Relaxed structures: Fm-3m Ir2P(100) on Fm-3m Cu(100)

4 cells of Ir2P(100) on 9 of Cu(100), with [01-1] along [011]; the film is strained by −3.2% and −3.2% in the plane and +1.1% along its normal. The learned potential PET-MAD placed the film on the substrate, for up to three pairs of terminations. DFT then relaxed up to 6 Å on each side of the interface, with the rest of the substrate held and the rest of the film rigid, and the same atoms of each slab alone.

The interface (63 Cu, 40 Ir and 20 P atoms), relaxed in r2SCAN+rVV10:
123
Lattice="7.5718 0 0 0 7.5718 0 0 0 38.4" pbc="T T F"
Cu 0 2.523 6.627
Cu 2.524 2.523 6.627
Cu 5.048 2.523 6.627
Cu 0 5.047 6.627
Cu 2.524 5.047 6.627
Cu 5.048 5.047 6.627
Cu 0 7.57 6.627
Cu 2.524 7.57 6.627
Cu 5.048 7.57 6.627
Cu 1.261 1.261 8.345
Cu 3.785 1.261 8.345
Cu 6.309 1.261 8.345
Cu 1.261 3.784 8.345
Cu 3.785 3.784 8.345
Cu 6.309 3.784 8.345
Cu 1.261 6.308 8.345
Cu 3.785 6.308 8.345
Cu 6.309 6.308 8.345
Cu 0.001 0.001 10.122
Cu 2.525 0.001 10.122
Cu 5.048 0.001 10.122
Cu 0.001 2.525 10.122
Cu 2.525 2.525 10.122
Cu 5.048 2.525 10.122
Cu 0.001 5.049 10.122
Cu 2.525 5.049 10.122
Cu 5.048 5.049 10.122
Cu 1.262 1.262 11.876
Cu 3.786 1.262 11.876
Cu 6.31 1.262 11.876
Cu 1.262 3.786 11.876
Cu 3.786 3.786 11.876
Cu 6.31 3.786 11.876
Cu 1.262 6.31 11.876
Cu 3.786 6.31 11.876
Cu 6.31 6.31 11.876
Cu 7.551 2.544 13.647
Cu 2.504 5.027 13.646
Cu 5.069 5.068 13.646
Cu 0.019 7.55 13.645
Cu 5.066 0.02 13.655
Cu 2.503 2.503 13.656
Cu 5.027 2.542 13.655
Cu 0.001 5.046 13.681
Cu 2.544 7.551 13.656
Cu 1.262 1.199 15.353
Cu 6.303 1.319 15.351
Cu 3.728 3.782 15.35
Cu 3.847 6.313 15.354
Cu 3.782 1.262 15.513
Cu 1.161 3.704 15.489
Cu 6.231 3.886 15.487
Cu 1.342 6.204 15.489
Cu 6.413 6.387 15.486
Cu 0.319 0.059 17.201
Cu 7.241 2.457 17.201
Cu 2.594 4.719 17.203
Cu 4.991 5.37 17.201
Cu 5.345 0.26 17.271
Cu 2.213 2.255 17.276
Cu 4.779 2.826 17.274
Cu 2.783 7.264 17.273
Cu 0.003 5.041 17.406
Ir 1.857 0.81 19.4
Ir 5.702 1.694 19.399
Ir 0.539 3.183 19.386
Ir 3.338 3.175 19.401
Ir 5.712 4.491 19.385
Ir 1.847 5.583 19.386
Ir 4.222 6.9 19.398
Ir 7.02 6.891 19.384
P 3.78 1.25 20.774
P 7.565 1.25 20.79
P 3.78 5.037 20.791
P 7.565 5.036 20.803
Ir 1.889 1.196 22.177
Ir 5.67 1.305 22.177
Ir 0.05 3.141 22.172
Ir 3.724 3.141 22.178
Ir 5.67 4.979 22.172
Ir 1.888 5.093 22.172
Ir 3.834 6.932 22.177
Ir 7.508 6.931 22.172
P 1.887 3.141 23.58
P 5.67 3.143 23.58
P 1.888 6.93 23.58
P 5.671 6.931 23.58
Ir 1.886 1.25 24.977
Ir 5.672 1.25 24.977
Ir 3.779 3.143 24.977
Ir 7.565 3.143 24.977
Ir 1.886 5.036 24.977
Ir 5.672 5.036 24.977
Ir 3.779 6.929 24.977
Ir 7.565 6.929 24.977
P 3.779 1.25 26.375
P 7.565 1.25 26.375
P 3.779 5.036 26.375
P 7.565 5.036 26.375
Ir 1.887 1.25 27.753
Ir 5.673 1.25 27.753
Ir 3.78 3.143 27.753
Ir 7.566 3.143 27.753
Ir 1.887 5.036 27.753
Ir 5.673 5.036 27.753
Ir 3.78 6.929 27.753
Ir 7.566 6.929 27.753
P 1.886 3.143 29.177
P 5.672 3.143 29.177
P 1.886 6.929 29.177
P 5.672 6.929 29.177
Ir 1.886 1.249 30.559
Ir 5.672 1.249 30.559
Ir 3.779 3.142 30.56
Ir 7.565 3.142 30.56
Ir 1.886 5.034 30.559
Ir 5.672 5.034 30.559
Ir 3.779 6.928 30.56
Ir 7.565 6.928 30.56
P 3.777 1.248 31.892
P 7.563 1.248 31.892
P 3.777 5.034 31.892
P 7.563 5.034 31.892

The strained slab of Fm-3m Ir2P(100) alone (40 Ir and 20 P atoms), relaxed in r2SCAN+rVV10:
60
Lattice="7.5718 0 0 0 7.5718 0 0 0 25.6" pbc="T T F"
Ir 5.671 0.786 6.545
Ir 1.885 1.706 6.546
Ir 4.239 3.139 6.545
Ir 7.104 3.139 6.545
Ir 1.885 4.572 6.545
Ir 5.671 5.492 6.546
Ir 0.453 6.925 6.545
Ir 3.318 6.925 6.545
P 3.778 1.246 7.879
P 7.564 1.246 7.879
P 3.778 5.032 7.879
P 7.564 5.032 7.879
Ir 5.67 1.2 9.29
Ir 1.885 1.291 9.29
Ir 3.823 3.139 9.29
Ir 7.518 3.139 9.29
Ir 1.884 4.986 9.29
Ir 5.671 5.077 9.29
Ir 0.037 6.925 9.29
Ir 3.732 6.925 9.29
P 1.884 3.139 10.679
P 5.67 3.139 10.679
P 1.884 6.924 10.679
P 5.67 6.924 10.679
Ir 1.884 1.245 12.078
Ir 5.67 1.245 12.078
Ir 3.777 3.138 12.078
Ir 7.563 3.138 12.078
Ir 1.884 5.031 12.078
Ir 5.67 5.031 12.078
Ir 3.777 6.924 12.078
Ir 7.563 6.924 12.078
P 3.777 1.245 13.476
P 7.563 1.245 13.476
P 3.777 5.031 13.476
P 7.563 5.031 13.476
Ir 1.885 1.245 14.854
Ir 5.671 1.245 14.854
Ir 3.778 3.138 14.855
Ir 7.564 3.138 14.855
Ir 1.885 5.031 14.854
Ir 5.671 5.031 14.854
Ir 3.778 6.924 14.855
Ir 7.564 6.924 14.855
P 1.884 3.139 16.279
P 5.67 3.139 16.279
P 1.884 6.925 16.279
P 5.67 6.925 16.279
Ir 1.884 1.244 17.661
Ir 5.67 1.244 17.661
Ir 3.777 3.137 17.662
Ir 7.563 3.137 17.662
Ir 1.884 5.03 17.661
Ir 5.67 5.03 17.661
Ir 3.777 6.923 17.662
Ir 7.563 6.923 17.662
P 3.775 1.244 18.994
P 7.561 1.244 18.994
P 3.775 5.029 18.994
P 7.561 5.029 18.994
